Relaxed surfaces of SrSnAu2S4 (C2221)

Miller indices refer to the conventional cell with roughly a = 6.5 Å, b = 10.9 Å, c = 10.9 Å. A slab's termination, or an adsorbate's site, needn't be the most stable one. Unless it was free, the lattice is the bulk crystal's, which may come from another functional.

A (011) slab (12 Au, 24 S, 6 Sn and 6 Sr atoms), relaxed in r2SCAN:
48
Lattice="6.741 0 0 0 15.3087 0 0 0 26.0723" pbc="T T F"
Au 3.39 0.113 7.757
S 5.228 1.543 7.805
S 4.591 9.396 7.77
S 1.519 14.035 7.768
S 2.116 5.939 7.869
Au 0.079 6.21 8.964
Sn 3.331 7.71 9.001
Au 6.582 9.246 8.971
Sn 0.028 0.155 9.073
Sr 3.318 11.79 9.253
Sr 3.452 3.712 9.697
S 4.935 6.375 10.319
S 1.775 9.175 10.257
S 1.473 1.429 10.625
S 5.353 14.137 10.617
Au 3.427 0.158 10.69
S 4.752 10.24 11.588
Au 6.704 11.511 11.566
S 1.853 12.899 11.624
S 1.494 5.441 11.721
S 5.37 2.437 11.797
Sr 0.022 7.991 12.833
Au 3.419 2.456 13.048
Sn 0.083 3.955 13.036
Au 3.419 5.455 13.024
Sn 3.354 11.61 13.036
Sr 0.022 15.229 13.24
S 5.37 5.474 14.275
S 1.494 2.47 14.351
S 1.853 10.32 14.448
Au 6.704 11.709 14.506
S 4.752 12.98 14.484
S 1.473 6.481 15.447
Au 3.427 7.753 15.383
S 5.353 9.082 15.455
S 4.935 1.536 15.753
S 1.775 14.044 15.815
Sr 3.452 4.199 16.375
Sr 3.318 11.43 16.819
Sn 0.028 7.756 17
Sn 3.331 0.201 17.071
Au 0.079 1.701 17.108
Au 6.582 13.974 17.101
S 2.116 1.972 18.204
S 5.228 6.367 18.267
Au 3.39 7.798 18.315
S 1.519 9.185 18.305
S 4.591 13.824 18.302

A (010) slab (8 Au, 16 S, 4 Sn and 4 Sr atoms), relaxed in r2SCAN:
32
Lattice="6.741 0 0 0 11.0047 0 0 0 26.5771" pbc="T T F"
Sr 0 8.254 8.327
S 1.287 5.634 8.498
S 5.454 10.874 8.498
Au 3.248 6.477 9.454
Au 3.493 10.03 9.454
S 5.153 7.305 10.52
S 1.588 9.202 10.52
Sn 0.038 0.15 10.55
Sn 6.703 5.353 10.55
S 1.475 2.063 10.765
S 5.266 3.439 10.765
Au 3.424 1.098 11.565
Au 3.317 4.405 11.565
S 5.302 0.068 12.473
S 1.439 5.435 12.473
Sr 3.37 8.254 13.119
Sr 0 2.751 13.458
S 4.81 5.57 14.104
S 1.931 10.937 14.104
Au 6.687 6.6 15.012
Au 0.054 9.907 15.012
S 1.896 7.565 15.812
S 4.845 8.942 15.812
Sn 3.333 5.652 16.027
Sn 3.408 10.855 16.027
S 4.959 1.803 16.057
S 1.782 3.7 16.057
Au 0.123 0.975 17.123
Au 6.618 4.528 17.123
S 2.084 0.131 18.079
S 4.657 5.371 18.079
Sr 3.37 2.751 18.251
